Relaxed structures: Fm-3m Rh(100) on Pm-3m VRh3(100)

2 cells of Rh(100) on 1 of VRh3(100), with [010] along [010]; the film is strained by −0.7% and −0.7% in the plane and +0.7% along its normal. The learned potential PET-MAD placed the film on the substrate, for up to three pairs of terminations. DFT then relaxed up to 6 Å on each side of the interface, with the rest of the substrate held and the rest of the film rigid, and the same atoms of each slab alone.

The interface (Rh26V4), relaxed in r2SCAN+rVV10:
30
Lattice="3.7693 0 0 0 3.7693 0 0 0 40.32" pbc="T T F"
Rh 0.001 1.886 7.069
Rh 1.887 3.769 7.069
V 0.004 0.001 8.757
Rh 1.881 1.884 8.844
Rh 1.882 0 10.726
Rh 3.769 1.884 10.727
V 0 0 12.567
Rh 1.885 1.885 12.567
Rh 1.885 0 14.451
Rh 0 1.885 14.451
V 0.002 0 16.324
Rh 1.885 1.885 16.324
Rh 1.885 0 18.188
Rh 0.001 1.885 18.187
V 0.003 0 20.094
Rh 1.886 1.885 20.054
Rh 1.887 0 21.901
Rh 0.002 1.885 21.901
Rh 1.887 1.885 23.837
Rh 0.003 0 23.885
Rh 1.888 0 25.735
Rh 0.003 1.884 25.735
Rh 0.003 0 27.638
Rh 1.888 1.885 27.638
Rh 1.887 0 29.543
Rh 0.003 1.885 29.543
Rh 1.887 1.883 31.445
Rh 0.003 3.768 31.445
Rh 0.005 1.884 33.27
Rh 1.89 3.769 33.27

The strained slab of Fm-3m Rh(100) alone (Rh14), relaxed in r2SCAN+rVV10:
14
Lattice="3.7693 0 0 0 3.7693 0 0 0 25.6" pbc="T T F"
Rh 1.892 0 7.155
Rh 0.007 1.885 7.154
Rh 0.007 0 8.992
Rh 1.892 1.885 8.992
Rh 1.892 0 10.901
Rh 0.007 1.885 10.901
Rh 0.007 0 12.8
Rh 1.892 1.885 12.8
Rh 1.891 0 14.704
Rh 0.006 1.885 14.704
Rh 1.891 1.884 16.607
Rh 0.006 3.768 16.607
Rh 0.009 1.884 18.432
Rh 1.894 3.769 18.432

The interface (Rh26V4), relaxed in r2SCAN+rVV10:
30
Lattice="3.7693 0 0 0 3.7693 0 0 0 40.32" pbc="T T F"
Rh 1.877 1.884 6.967
V 0.008 3.767 7.172
Rh 3.768 1.882 8.859
Rh 1.883 3.768 8.859
Rh 1.883 1.884 10.759
V 0.001 3.769 10.834
Rh 1.885 0 12.639
Rh 0 1.885 12.639
V 0 0 14.524
Rh 1.885 1.885 14.524
Rh 1.885 0 16.384
Rh 0 1.885 16.384
V 0.002 0 18.3
Rh 1.885 1.885 18.258
Rh 1.885 0 20.113
Rh 0.001 1.885 20.113
Rh 1.886 1.885 22.036
Rh 0.001 0 22.078
Rh 1.886 0.001 23.938
Rh 0.001 1.885 23.938
Rh 0.002 0.001 25.839
Rh 1.886 1.885 25.845
Rh 1.886 0.001 27.733
Rh 0.002 1.885 27.733
Rh 0.001 0.001 29.637
Rh 1.886 1.885 29.637
Rh 0.001 1.884 31.54
Rh 1.886 3.768 31.54
Rh 0.004 0 33.365
Rh 1.888 1.884 33.365
